Relaxed structures from a DFT study of the intrinsic stacking fault on (111) in a random zinc-blende Cd0.75Mg0.25Te alloy

They can include metastable forms and reference structures, such as a clean host or a free molecule. Learned potentials proposed many of the starting structures, and made any amorphous part.

The alloy (54 Cd, 18 Mg and 72 Te atoms), relaxed in r2SCAN:
144
Lattice="13.8613 -8.0028 0 0 16.0056 0 -2.3102 1.3338 22.6493" pbc="T T T"
Mg 2.318 -1.32 0.481
Cd 6.916 -1.313 0.48
Cd 11.548 -1.328 0.486
Cd 0.011 2.653 0.485
Mg 4.628 2.657 0.47
Cd 9.236 2.671 0.486
Cd 2.31 6.664 0.5
Cd 6.935 6.658 0.49
Mg 11.563 6.67 0.488
Cd -0.002 10.69 0.503
Cd 4.61 10.679 0.504
Cd 9.244 10.663 0.485
Te 6.931 -1.326 3.323
Te 11.555 -1.331 3.325
Te 0 2.657 3.328
Te 4.623 2.666 3.275
Te 9.27 2.684 3.329
Te 11.554 6.633 3.295
Te 2.329 6.686 3.343
Te 6.901 6.681 3.332
Te 0.001 10.707 3.348
Te 4.587 10.658 3.349
Te 9.235 10.664 3.325
Te 2.316 14.64 3.287
Mg 2.309 12.012 4.247
Cd 11.549 -4.005 4.278
Cd 4.608 0.005 4.264
Cd 9.243 0.01 4.282
Cd 2.317 4.001 4.264
Cd 6.93 3.996 4.257
Mg 11.557 4.005 4.259
Cd 0.002 8.019 4.275
Mg 4.619 8.011 4.254
Cd 9.249 7.984 4.258
Cd 6.916 12.001 4.266
Cd 0.003 15.981 4.261
Te 2.309 12.009 7.05
Te 6.954 -3.981 7.106
Te 11.519 -3.993 7.114
Te 0.027 0.002 7.101
Te 4.595 0.023 7.103
Te 9.27 -0.015 7.124
Te 2.304 3.969 7.103
Te 6.933 3.997 7.094
Te 11.554 3.96 7.061
Te -0.035 8.018 7.115
Te 4.614 8.007 7.055
Te 9.247 7.99 7.096
Cd 11.56 -6.675 8.042
Cd 4.614 -2.664 8.027
Mg 9.237 -2.661 8.033
Mg 2.305 1.332 8.035
Cd 6.938 1.322 8.041
Cd -0.004 5.333 8.033
Cd 4.613 5.34 8.026
Cd 9.26 5.317 8.047
Cd 2.306 9.342 8.03
Cd 6.926 9.337 8.027
Cd -0.008 13.324 8.037
Mg 11.541 1.338 8.05
Te 9.24 -2.667 10.831
Te 2.307 1.332 10.833
Te 4.612 -2.664 10.865
Te 6.967 1.354 10.882
Te 11.548 1.37 10.853
Te -0.006 5.33 10.873
Te 4.624 5.34 10.862
Te 9.283 5.31 10.89
Te 6.932 9.332 10.864
Te 11.555 9.291 10.883
Te 2.274 9.356 10.869
Te -0.032 13.313 10.88
Cd 9.251 -5.333 11.805
Cd 6.932 -1.33 11.807
Cd 11.541 -1.313 11.802
Cd -0.002 2.658 11.826
Cd 4.62 2.661 11.8
Mg 9.255 2.666 11.814
Cd 2.309 6.677 11.807
Cd 6.954 6.655 11.802
Mg 11.557 6.655 11.818
Mg -0.016 10.668 11.802
Cd 4.612 10.664 11.805
Cd 2.289 14.67 11.807
Te 9.274 -5.317 14.644
Te 11.541 -1.363 14.642
Te 2.274 -1.31 14.648
Te 6.924 -1.328 14.644
Te 4.619 2.671 14.637
Te 9.275 2.689 14.616
Te 11.592 6.65 14.622
Te 2.305 6.666 14.645
Te 6.944 6.67 14.641
Te -0.04 10.685 14.603
Te 4.613 10.67 14.643
Te -0.028 2.648 14.668
Mg 11.56 -4 15.578
Cd 4.606 0 15.598
Cd 9.244 0.016 15.581
Cd 2.298 3.992 15.597
Cd 6.945 3.995 15.59
Mg 11.552 4.012 15.569
Cd -0.014 8.015 15.568
Cd 4.624 7.998 15.594
Cd 9.272 8.002 15.562
Cd 2.286 12.008 15.564
Cd 6.936 11.999 15.58
Mg -0.015 16.008 15.583
Te 11.56 -4.001 18.38
Te 0.037 0.024 18.383
Te 4.615 0.04 18.442
Te 9.21 0.026 18.42
Te 2.345 3.98 18.439
Te 6.904 3.984 18.433
Te 11.554 4.01 18.368
Te -0.004 8.001 18.407
Te 4.626 7.96 18.432
Te 9.255 8.002 18.401
Te 2.307 12.006 18.402
Te 6.928 12.002 18.417
Cd 9.251 -2.66 19.346
Cd 11.57 -6.669 19.364
Cd 4.615 -2.652 19.354
Mg 2.308 1.334 19.369
Mg 6.923 1.339 19.354
Cd 11.546 1.346 19.355
Cd 0.013 5.326 19.358
Mg 4.625 5.322 19.365
Cd 9.237 5.325 19.351
Cd 2.317 9.333 19.352
Cd 6.934 9.327 19.364
Cd -0.005 13.354 19.353
Te 4.617 -2.663 22.198
Te 9.251 -2.67 22.187
Te 6.927 1.339 22.158
Te 11.556 1.35 22.197
Te 2.276 1.352 22.175
Te 0.027 5.32 22.202
Te 4.594 5.317 22.17
Te 9.238 5.366 22.194
Te 2.312 9.343 22.192
Te 6.96 9.313 22.207
Te 11.556 9.301 22.209
Te -0.002 13.378 22.195

The alloy (54 Cd, 18 Mg and 72 Te atoms), relaxed in r2SCAN:
144
Lattice="13.8613 -8.0028 0 0 16.0056 0 0 -2.6676 22.649" pbc="T T T"
Cd 9.229 -5.321 0.491
Cd 2.324 -1.346 0.479
Mg 6.93 -1.33 0.472
Cd 11.548 -1.321 0.492
Cd 0.005 2.671 0.492
Cd 4.629 2.659 0.489
Cd 9.238 2.66 0.482
Cd 2.309 6.687 0.502
Cd 6.924 6.668 0.506
Cd 11.557 6.659 0.48
Mg 0.008 10.675 0.491
Mg 4.62 10.682 0.484
Te 9.243 -5.331 3.333
Te 2.313 -1.343 3.322
Te 6.933 -1.333 3.277
Te 11.58 -1.316 3.335
Te 0.006 2.668 3.33
Te 4.643 2.683 3.333
Te 9.211 2.682 3.325
Te 2.31 6.703 3.348
Te 6.899 6.653 3.349
Te 11.548 6.661 3.322
Te 0.003 10.635 3.297
Te 4.624 10.638 3.29
Mg 4.62 8.007 4.245
Cd 6.917 -3.996 4.263
Cd 11.555 -3.992 4.285
Cd 0.001 -0.007 4.277
Cd 4.628 0.001 4.264
Cd 9.24 0 4.257
Cd 2.317 4.014 4.272
Mg 6.93 4.006 4.253
Cd 11.558 3.983 4.257
Mg 0.007 8.007 4.261
Cd 9.229 7.995 4.269
Cd 2.313 11.983 4.262
Te 4.62 8.006 7.048
Te 13.83 -7.997 7.114
Te 6.905 -3.979 7.103
Te 11.582 -4.018 7.127
Te 4.614 -0.032 7.102
Te 9.244 -0.004 7.094
Te 2.277 4.014 7.113
Te 6.925 4.003 7.054
Te 11.557 3.987 7.095
Te 0.005 7.96 7.062
Te 9.265 8.02 7.108
Te 2.337 12.007 7.102
Mg 11.548 -6.665 8.034
Mg 4.615 -2.669 8.036
Cd 9.248 -2.679 8.04
Mg 13.854 -2.664 8.049
Cd 2.306 1.33 8.034
Cd 6.923 1.338 8.027
Cd 11.571 1.315 8.048
Cd 4.617 5.339 8.029
Cd 9.237 5.333 8.028
Cd 2.303 9.323 8.037
Cd 6.924 9.34 8.025
Cd 0.009 13.33 8.044
Te 11.55 -6.668 10.832
Te 4.616 -2.667 10.834
Te 9.276 -2.645 10.881
Te 13.858 -2.63 10.852
Te 2.302 1.329 10.874
Te 6.933 1.34 10.862
Te 11.593 1.311 10.891
Te 9.241 5.331 10.865
Te 4.584 5.356 10.868
Te 2.277 9.314 10.88
Te 6.921 9.342 10.864
Te 0.002 13.295 10.884
Cd 9.242 -5.33 11.804
Cd 13.85 -5.312 11.801
Cd 2.307 -1.343 11.828
Cd 6.929 -1.339 11.801
Mg 11.565 -1.334 11.812
Cd 4.617 2.677 11.807
Cd 9.263 2.654 11.804
Mg 2.295 6.668 11.8
Cd 6.921 6.665 11.804
Cd 11.559 6.672 11.809
Mg 0.005 10.659 11.819
Cd 4.598 10.67 11.807
Te 13.853 -5.363 14.642
Te 9.237 -5.331 14.641
Te 6.93 -1.332 14.638
Te 11.586 -1.314 14.614
Te 4.614 2.662 14.644
Te 9.253 2.665 14.643
Te 2.274 6.684 14.601
Te 6.924 6.669 14.641
Te 11.582 6.684 14.648
Te 0.04 10.652 14.624
Te 4.586 10.693 14.647
Te 2.282 -1.358 14.67
Cd 6.92 -4.004 15.594
Cd 11.554 -3.986 15.582
Mg 0.008 0.002 15.572
Cd 4.607 -0.012 15.598
Cd 9.256 -0.011 15.591
Cd 2.298 4.015 15.569
Cd 6.932 3.997 15.589
Cd 11.58 3.996 15.569
Mg 0.002 8.012 15.564
Cd 4.599 8.006 15.565
Cd 9.245 7.999 15.582
Mg 2.297 12.001 15.588
Te 6.929 -3.962 18.437
Te 11.518 -3.972 18.421
Te 0.005 0.009 18.371
Te 4.651 -0.021 18.442
Te 9.215 -0.021 18.435
Te 2.307 4.007 18.408
Te 6.93 3.962 18.426
Te 11.559 3.998 18.409
Te 0.003 8.012 18.361
Te 4.62 8.006 18.404
Te 9.234 8.007 18.42
Te 2.349 12.021 18.39
Cd 11.559 -6.657 19.347
Cd 0.018 13.343 19.343
Mg 4.62 -2.668 19.363
Mg 9.232 -2.663 19.366
Cd 13.855 -2.654 19.354
Cd 2.321 1.329 19.352
Mg 6.933 1.323 19.352
Cd 11.547 1.32 19.355
Cd 4.627 5.334 19.362
Cd 9.237 5.329 19.358
Cd 2.304 9.347 19.361
Cd 6.924 9.357 19.368
Te 11.551 -6.662 22.189
Te 4.646 -2.684 22.168
Te 9.213 -2.685 22.171
Te 13.859 -2.631 22.196
Te 2.318 1.346 22.196
Te 6.933 1.339 22.155
Te 11.579 1.308 22.199
Te 9.24 5.338 22.2
Te 4.623 5.371 22.205
Te 2.309 9.303 22.207
Te 6.897 9.357 22.216
Te 0.011 13.337 22.182

The alloy (54 Cd, 18 Mg and 72 Te atoms), relaxed in r2SCAN:
144
Lattice="13.8613 -8.0028 0 0 16.0056 0 2.3102 1.3338 22.6496" pbc="T T T"
Cd 13.864 -5.343 0.486
Mg 6.93 -1.316 0.476
Cd 11.533 -1.317 0.487
Cd 4.635 2.648 0.471
Mg 9.234 2.657 0.472
Cd 13.862 2.678 0.496
Cd 2.312 6.671 0.489
Cd 6.934 6.656 0.5
Cd 11.56 6.664 0.487
Cd 4.618 10.691 0.501
Cd 9.235 10.677 0.505
Mg 2.325 14.678 0.487
Te 13.857 -5.343 3.326
Te 6.935 -1.365 3.283
Te 11.551 -1.328 3.329
Te 4.623 2.655 3.315
Te 9.243 2.666 3.277
Te 13.893 2.685 3.339
Te 2.316 6.669 3.328
Te 6.951 6.683 3.342
Te 11.524 6.684 3.331
Te 4.621 10.706 3.347
Te 2.314 14.636 3.294
Te 9.21 10.658 3.35
Mg 6.929 12.012 4.244
Cd 11.538 -4.006 4.27
Cd 4.625 -0.023 4.259
Cd 9.226 0.005 4.264
Cd 13.865 0.008 4.285
Cd 2.313 3.994 4.274
Cd 6.937 3.998 4.264
Cd 11.551 4 4.257
Cd 4.625 8.018 4.273
Mg 9.24 8.01 4.254
Cd 13.871 7.983 4.26
Mg 2.319 12.01 4.263
Te 6.93 12.009 7.047
Te 11.576 -3.982 7.108
Te 4.649 0.003 7.099
Te 9.216 0.023 7.103
Te 13.892 -0.017 7.126
Te 2.281 4.008 7.112
Te 6.924 3.969 7.102
Te 11.554 3.998 7.094
Te 4.587 8.017 7.114
Te 9.235 8.007 7.055
Te 13.869 7.989 7.098
Te 2.316 11.963 7.064
Cd 9.235 -2.664 8.026
Mg 13.861 -2.663 8.033
Cd 2.322 1.327 8.043
Mg 6.926 1.332 8.035
Cd 11.559 1.323 8.039
Cd 4.617 5.333 8.033
Cd 9.233 5.34 8.026
Cd 13.881 5.316 8.048
Cd 6.927 9.342 8.029
Cd 11.547 9.335 8.028
Cd 4.614 13.326 8.037
Mg 2.303 9.341 8.05
Te 13.86 -2.669 10.831
Te 6.925 1.332 10.834
Te 9.23 -2.664 10.864
Te 2.313 1.288 10.884
Te 11.585 1.355 10.881
Te 4.611 5.331 10.873
Te 9.242 5.341 10.862
Te 13.901 5.31 10.891
Te 11.55 9.331 10.865
Te 2.306 9.373 10.854
Te 6.892 9.356 10.869
Te 4.587 13.314 10.88
Cd 13.869 -5.335 11.806
Cd 6.908 -1.336 11.807
Cd 11.551 -1.33 11.802
Cd 4.617 2.659 11.827
Cd 9.238 2.661 11.799
Mg 13.874 2.665 11.814
Cd 2.297 6.69 11.803
Cd 6.927 6.676 11.807
Cd 11.572 6.655 11.804
Mg 4.604 10.669 11.802
Cd 9.23 10.664 11.805
Mg 2.315 14.658 11.818
Te 13.895 -5.32 14.645
Te 6.898 -1.31 14.648
Te 11.547 -1.327 14.639
Te 9.241 2.672 14.635
Te 13.898 2.688 14.616
Te 2.301 6.643 14.644
Te 6.926 6.664 14.645
Te 11.566 6.669 14.643
Te 4.584 10.688 14.604
Te 9.235 10.67 14.642
Te 2.352 14.653 14.623
Te 4.594 2.65 14.669
Cd 11.558 -4.004 15.576
Mg 4.609 0.003 15.58
Cd 9.23 0.001 15.594
Cd 13.863 0.017 15.584
Mg 2.318 4.004 15.575
Cd 6.92 3.99 15.602
Cd 11.567 3.992 15.589
Cd 4.609 8.017 15.567
Cd 9.244 7.997 15.591
Cd 13.894 8 15.569
Mg 2.312 12.016 15.569
Cd 6.911 12.008 15.568
Te 11.545 -3.999 18.412
Te 4.659 0.024 18.379
Te 9.238 0.041 18.437
Te 13.823 0.027 18.425
Te 2.31 4.005 18.375
Te 6.965 3.977 18.446
Te 11.522 3.979 18.431
Te 4.617 8.006 18.405
Te 9.241 7.96 18.429
Te 13.873 7.999 18.41
Te 2.31 12.015 18.368
Te 6.929 12.007 18.407
Cd 4.629 5.326 19.343
Cd 2.302 9.349 19.347
Cd 13.866 -2.659 19.352
Cd 9.237 -2.648 19.36
Cd 2.33 1.336 19.356
Mg 6.93 1.33 19.37
Mg 11.539 1.339 19.372
Mg 9.244 5.323 19.364
Cd 13.853 5.322 19.356
Cd 6.938 9.335 19.36
Cd 11.549 9.331 19.351
Cd 4.614 13.356 19.35
Te 13.861 -2.663 22.195
Te 9.241 -2.629 22.204
Te 2.344 1.313 22.198
Te 6.931 1.294 22.177
Te 11.516 1.352 22.179
Te 4.629 5.331 22.185
Te 9.268 5.318 22.17
Te 13.834 5.316 22.201
Te 2.307 9.345 22.189
Te 6.938 9.349 22.202
Te 11.554 9.341 22.192
Te 4.616 13.374 22.192

The alloy (54 Cd, 18 Mg and 72 Te atoms), relaxed in r2SCAN:
144
Lattice="13.8613 -8.0028 0 0 16.0056 0 0 -2.6676 22.6497" pbc="T T T"
Cd 11.562 -6.673 0.471
Mg 4.612 -2.656 0.469
Cd 9.232 -2.654 0.473
Cd 2.328 1.315 0.472
Mg 6.923 1.327 0.479
Cd 11.539 1.336 0.475
Cd 0.002 5.34 0.481
Cd 4.636 5.323 0.489
Cd 9.233 5.318 0.481
Cd 6.928 9.345 0.49
Cd 2.309 9.356 0.491
Mg 0.006 13.335 0.478
Te 11.549 -6.667 3.313
Te 4.616 -2.666 3.271
Te 9.242 -2.668 3.317
Te 2.312 1.341 3.316
Te 11.58 1.314 3.318
Te 6.931 1.365 3.283
Te 9.213 5.313 3.325
Te 0.004 5.37 3.323
Te 4.651 5.351 3.335
Te 2.309 9.307 3.338
Te 6.9 9.323 3.333
Te 0.002 13.334 3.282
Mg 6.922 3.993 4.25
Mg 4.612 7.999 4.249
Cd 6.922 -3.999 4.264
Cd 11.563 -3.995 4.278
Cd 0.001 -0.008 4.268
Cd 4.632 0 4.256
Cd 9.235 0.011 4.254
Cd 2.318 4.017 4.265
Cd 11.553 3.995 4.252
Mg 0.005 8.009 4.261
Cd 9.234 7.996 4.261
Cd 2.311 11.997 4.26
Te 13.832 -7.998 7.108
Te 6.91 -3.979 7.107
Te 11.581 -4.016 7.123
Te 4.617 -0.03 7.097
Te 9.245 0.002 7.095
Te 2.278 4.013 7.109
Te 6.922 4.003 7.055
Te 11.555 3.994 7.095
Te 0.004 7.967 7.066
Te 4.616 8.004 7.055
Te 9.263 8.02 7.104
Te 2.337 12.013 7.103
Mg 11.549 -6.664 8.024
Mg 4.619 -2.667 8.031
Cd 9.251 -2.674 8.04
Mg 13.855 -2.662 8.042
Cd 2.308 1.329 8.031
Cd 6.924 1.339 8.031
Cd 11.571 1.323 8.049
Cd 4.615 5.337 8.034
Cd 9.233 5.335 8.029
Cd 2.303 9.33 8.04
Cd 6.924 9.338 8.027
Cd 0.008 13.333 8.046
Te 11.55 -6.669 10.823
Te 4.617 -2.668 10.831
Te 13.858 -2.631 10.847
Te 9.278 -2.646 10.881
Te 2.302 1.328 10.87
Te 6.933 1.338 10.865
Te 11.593 1.311 10.892
Te 9.239 5.331 10.866
Te 4.582 5.354 10.872
Te 2.278 9.315 10.882
Te 6.921 9.34 10.865
Te 0.002 13.294 10.886
Cd 9.243 -5.331 11.8
Cd 13.848 -5.313 11.796
Cd 2.309 -1.344 11.826
Cd 6.93 -1.341 11.801
Mg 11.567 -1.334 11.812
Cd 4.617 2.674 11.807
Cd 9.263 2.654 11.805
Mg 2.292 6.668 11.8
Cd 6.919 6.663 11.808
Cd 11.558 6.673 11.805
Mg 0.006 10.659 11.821
Cd 4.6 10.671 11.808
Te 13.851 -5.362 14.637
Te 9.236 -5.329 14.638
Te 6.932 -1.329 14.638
Te 11.588 -1.311 14.614
Te 4.615 2.662 14.644
Te 9.254 2.668 14.643
Te 2.272 6.686 14.601
Te 6.922 6.669 14.645
Te 11.583 6.687 14.644
Te 0.042 10.655 14.625
Te 4.587 10.695 14.649
Te 2.283 -1.353 14.668
Cd 6.92 -4.001 15.596
Cd 11.553 -3.984 15.578
Mg 0.008 0.003 15.571
Cd 4.609 -0.011 15.6
Cd 9.258 -0.008 15.591
Cd 2.297 4.014 15.562
Cd 6.932 3.996 15.592
Cd 11.581 4.001 15.566
Mg 0.003 8.016 15.568
Cd 4.596 8.007 15.568
Cd 9.245 8.001 15.579
Mg 2.299 12.006 15.586
Te 6.93 -3.964 18.439
Te 11.516 -3.976 18.418
Te 0.005 0.003 18.372
Te 4.654 -0.025 18.443
Te 9.216 -0.021 18.435
Te 2.306 3.999 18.4
Te 6.931 3.956 18.429
Te 11.561 3.999 18.406
Te 0.003 8.014 18.366
Te 4.616 8.003 18.407
Te 9.236 8.003 18.416
Te 2.351 12.025 18.387
Cd 11.559 -6.66 19.341
Cd 13.856 -2.657 19.337
Cd 2.322 1.323 19.346
Cd 0.02 13.34 19.346
Mg 4.623 -2.67 19.365
Mg 9.233 -2.664 19.361
Mg 6.934 1.319 19.357
Cd 11.545 1.323 19.351
Cd 4.624 5.329 19.35
Cd 9.238 5.327 19.353
Cd 2.304 9.35 19.359
Cd 6.926 9.353 19.356
Te 11.549 -6.665 22.178
Te 4.656 -2.687 22.169
Te 9.21 -2.644 22.163
Te 2.314 1.327 22.185
Te 6.933 1.29 22.158
Te 11.581 1.351 22.192
Te 0.001 5.345 22.172
Te 4.616 5.332 22.187
Te 9.236 5.33 22.19
Te 2.31 9.373 22.202
Te 6.897 9.355 22.196
Te 0.01 13.304 22.185

The alloy (54 Cd, 18 Mg and 72 Te atoms), relaxed in r2SCAN:
144
Lattice="13.8613 -8.0028 0 0 16.0056 0 2.3102 1.3338 22.6501" pbc="T T T"
Cd 9.227 -2.653 0.48
Cd 13.863 -2.664 0.473
Cd 2.329 1.313 0.468
Mg 6.923 1.326 0.466
Cd 11.537 1.335 0.475
Cd 4.633 5.324 0.476
Cd 9.235 5.321 0.478
Mg 13.869 5.332 0.482
Cd 6.93 9.347 0.496
Cd 11.559 9.331 0.484
Cd 2.309 9.362 0.48
Mg 4.609 13.349 0.49
Te 9.209 -2.682 3.325
Te 13.858 -2.665 3.313
Te 2.316 1.325 3.312
Te 6.926 1.331 3.267
Te 11.548 1.329 3.318
Te 4.623 5.343 3.318
Te 13.896 5.314 3.285
Te 9.242 5.362 3.323
Te 11.529 9.317 3.328
Te 2.313 9.375 3.324
Te 6.958 9.356 3.342
Te 4.617 13.303 3.297
Mg 6.914 12.008 4.245
Cd 11.542 -4.005 4.263
Cd 4.63 -0.022 4.259
Cd 9.229 -0.003 4.266
Cd 13.871 0.006 4.276
Cd 2.31 3.997 4.27
Cd 6.936 3.994 4.26
Cd 11.562 4.009 4.252
Cd 4.626 8.019 4.265
Mg 9.234 8.004 4.251
Cd 13.86 7.986 4.254
Mg 2.317 12.017 4.256
Te 11.572 -3.984 7.106
Te 4.65 0.003 7.102
Te 9.22 0.021 7.108
Te 13.893 -0.015 7.121
Te 2.281 4.007 7.11
Te 6.925 3.968 7.102
Te 11.56 4.003 7.093
Te 4.587 8.014 7.11
Te 9.232 8.005 7.057
Te 13.865 7.991 7.096
Te 2.316 11.969 7.061
Te 6.927 12.007 7.051
Cd 9.233 -2.666 8.028
Mg 13.859 -2.662 8.025
Cd 2.32 1.327 8.042
Mg 6.929 1.331 8.034
Cd 11.563 1.327 8.039
Cd 4.617 5.331 8.033
Cd 9.235 5.338 8.026
Mg 2.304 9.344 8.04
Cd 6.924 9.339 8.032
Cd 11.544 9.336 8.029
Cd 4.614 13.328 8.042
Cd 13.884 5.321 8.052
Te 13.861 -2.667 10.824
Te 6.928 1.333 10.833
Te 2.307 9.375 10.846
Te 9.231 -2.664 10.866
Te 2.314 1.29 10.883
Te 11.589 1.357 10.88
Te 4.613 5.331 10.873
Te 9.244 5.34 10.861
Te 13.904 5.312 10.894
Te 11.55 9.333 10.866
Te 6.893 9.356 10.871
Te 4.588 13.315 10.883
Cd 13.87 -5.331 11.804
Cd 6.91 -1.334 11.809
Cd 11.554 -1.329 11.8
Cd 4.619 2.658 11.826
Cd 9.241 2.661 11.801
Mg 13.878 2.666 11.813
Cd 2.298 6.693 11.797
Cd 6.929 6.676 11.807
Cd 11.573 6.656 11.804
Mg 4.603 10.668 11.8
Cd 9.23 10.664 11.807
Mg 2.317 14.661 11.821
Te 13.891 -5.319 14.643
Te 6.895 -1.311 14.649
Te 11.546 -1.328 14.637
Te 9.241 2.67 14.637
Te 13.897 2.688 14.615
Te 2.3 6.641 14.638
Te 6.924 6.661 14.644
Te 11.563 6.668 14.643
Te 4.581 10.686 14.601
Te 9.232 10.669 14.644
Te 2.351 14.654 14.625
Te 4.592 2.648 14.668
Cd 11.555 -4.004 15.578
Mg 4.607 0.002 15.585
Cd 9.229 -0.001 15.595
Cd 13.863 0.015 15.58
Mg 2.316 4.003 15.572
Cd 6.919 3.989 15.6
Cd 11.567 3.992 15.592
Cd 4.607 8.015 15.564
Cd 9.241 7.996 15.592
Cd 13.89 8.001 15.565
Mg 2.312 12.016 15.568
Cd 6.906 12.007 15.567
Te 11.544 -3.997 18.415
Te 4.659 0.028 18.385
Te 9.24 0.04 18.438
Te 13.829 0.026 18.42
Te 2.312 4.006 18.372
Te 6.967 3.977 18.444
Te 11.528 3.982 18.435
Te 4.619 8.004 18.403
Te 9.242 7.96 18.429
Te 13.871 8.002 18.405
Te 2.315 12.018 18.367
Te 6.927 12.007 18.406
Cd 13.867 -2.658 19.347
Cd 4.632 5.325 19.339
Cd 11.549 9.332 19.348
Cd 2.306 9.35 19.341
Cd 9.234 -2.648 19.357
Cd 2.328 1.339 19.35
Mg 6.933 1.331 19.366
Mg 11.545 1.338 19.357
Mg 9.247 5.323 19.358
Cd 13.857 5.327 19.352
Cd 6.938 9.335 19.354
Cd 4.616 13.359 19.353
Te 13.852 -2.666 22.185
Te 9.202 -2.648 22.198
Te 2.316 1.301 22.189
Te 6.965 1.307 22.17
Te 11.521 1.354 22.159
Te 4.622 5.324 22.177
Te 9.245 5.294 22.16
Te 13.893 5.353 22.193
Te 2.311 9.348 22.177
Te 6.929 9.338 22.192
Te 11.546 9.334 22.184
Te 4.622 13.383 22.194

The alloy (54 Cd, 18 Mg and 72 Te atoms), relaxed in r2SCAN:
144
Lattice="13.8613 -8.0028 0 0 16.0056 0 -2.3102 1.3338 22.6502" pbc="T T T"
Cd 11.564 -6.674 0.475
Mg 4.612 -2.654 0.484
Cd 9.232 -2.652 0.465
Cd 2.331 1.312 0.461
Mg 6.925 1.326 0.475
Cd 11.537 1.339 0.475
Cd 0.002 5.339 0.481
Cd 4.635 5.324 0.479
Cd 9.241 5.318 0.475
Cd 6.928 9.344 0.488
Cd 2.312 9.361 0.493
Mg 0.007 13.334 0.493
Te 9.236 -2.664 3.308
Te 2.311 1.329 3.304
Te 6.93 1.328 3.279
Te 11.549 1.366 3.318
Te 0 5.346 3.323
Te 9.272 5.311 3.319
Te 4.627 5.364 3.323
Te 6.906 9.319 3.331
Te 11.556 9.331 3.318
Te 2.336 9.359 3.34
Te -0.001 13.3 3.3
Te 4.586 13.324 3.289
Mg 2.302 12.011 4.244
Cd 11.549 -4.002 4.273
Cd 4.626 -0.009 4.262
Cd 9.243 0.007 4.273
Cd 2.317 4.003 4.262
Cd 6.936 3.996 4.255
Mg 11.565 4.006 4.256
Cd 0.003 8.023 4.266
Mg 4.612 8.006 4.251
Cd 9.238 7.99 4.257
Cd 6.914 12.007 4.255
Cd 0.004 15.98 4.262
Te 6.95 -3.982 7.098
Te 11.52 -3.995 7.113
Te 0.026 0.002 7.106
Te 4.604 0.018 7.104
Te 9.27 -0.014 7.117
Te 2.303 3.971 7.104
Te 6.937 3.998 7.096
Te 11.557 3.965 7.062
Te -0.034 8.016 7.111
Te 4.61 8.005 7.056
Te 9.243 7.993 7.1
Te 2.307 12.008 7.051
Cd 11.559 -6.675 8.046
Mg 9.235 -2.661 8.022
Mg 2.311 1.33 8.028
Cd 6.941 1.324 8.044
Mg 11.542 1.34 8.04
Cd -0.005 5.333 8.035
Cd 4.615 5.339 8.028
Cd 2.304 9.341 8.032
Cd 6.921 9.338 8.027
Cd -0.007 13.326 8.043
Cd 4.613 13.338 8.03
Cd 9.261 5.321 8.05
Te 9.238 -2.666 10.822
Te 2.307 1.333 10.828
Te 11.546 1.371 10.845
Te 6.967 1.355 10.884
Te -0.009 5.331 10.874
Te 4.623 5.341 10.863
Te 9.282 5.312 10.892
Te 6.928 9.334 10.864
Te 11.553 9.294 10.885
Te 2.271 9.356 10.871
Te -0.033 13.315 10.884
Te 4.61 13.341 10.867
Cd 9.247 -5.33 11.803
Cd 6.932 -1.33 11.803
Cd 11.536 -1.311 11.796
Cd 0 2.658 11.825
Cd 4.618 2.661 11.8
Mg 9.256 2.667 11.813
Cd 2.307 6.676 11.807
Cd 6.952 6.657 11.802
Mg 11.556 6.658 11.821
Mg -0.019 10.668 11.8
Cd 4.608 10.664 11.809
Cd 2.289 14.673 11.808
Te 9.273 -5.317 14.642
Te 11.541 -1.363 14.637
Te 2.277 -1.31 14.649
Te 6.928 -1.329 14.64
Te 4.622 2.67 14.637
Te 9.278 2.689 14.615
Te 2.305 6.662 14.645
Te 6.945 6.669 14.641
Te 11.594 6.651 14.625
Te -0.037 10.685 14.601
Te 4.613 10.669 14.646
Te -0.025 2.647 14.668
Cd 6.936 -4.005 15.58
Mg 11.56 -4 15.571
Cd 4.611 -0.002 15.596
Cd 9.245 0.016 15.581
Cd 2.301 3.989 15.601
Cd 6.948 3.993 15.59
Mg 11.555 4.012 15.568
Cd -0.014 8.014 15.563
Cd 4.623 7.995 15.593
Cd 9.272 8.002 15.563
Cd 2.287 12.008 15.568
Mg -0.011 16.007 15.585
Te 6.923 -3.998 18.417
Te 11.554 -3.999 18.372
Te 0.039 0.025 18.386
Te 4.619 0.039 18.438
Te 9.208 0.028 18.421
Te 2.345 3.979 18.444
Te 6.905 3.985 18.433
Te 11.556 4.013 18.366
Te -0.007 8.003 18.401
Te 4.62 7.959 18.431
Te 9.249 8.004 18.402
Te 2.304 12.008 18.407
Cd 11.568 -6.668 19.348
Cd 9.248 -2.658 19.342
Cd 11.545 1.348 19.348
Cd 0.01 5.326 19.341
Cd 9.237 5.327 19.343
Cd 2.312 9.334 19.348
Cd 4.612 -2.648 19.359
Mg 2.313 1.332 19.364
Mg 6.923 1.341 19.356
Mg 4.624 5.323 19.361
Cd 6.927 9.331 19.352
Cd -0.007 13.357 19.359
Te 9.238 -2.665 22.179
Te 2.349 1.31 22.168
Te 11.554 1.347 22.186
Te 6.902 1.359 22.157
Te 0.003 5.327 22.18
Te 4.626 5.293 22.165
Te 9.278 5.354 22.182
Te 2.305 9.336 22.184
Te 6.928 9.332 22.19
Te 11.56 9.299 22.187
Te 0.001 13.381 22.202
Te 4.583 13.357 22.2
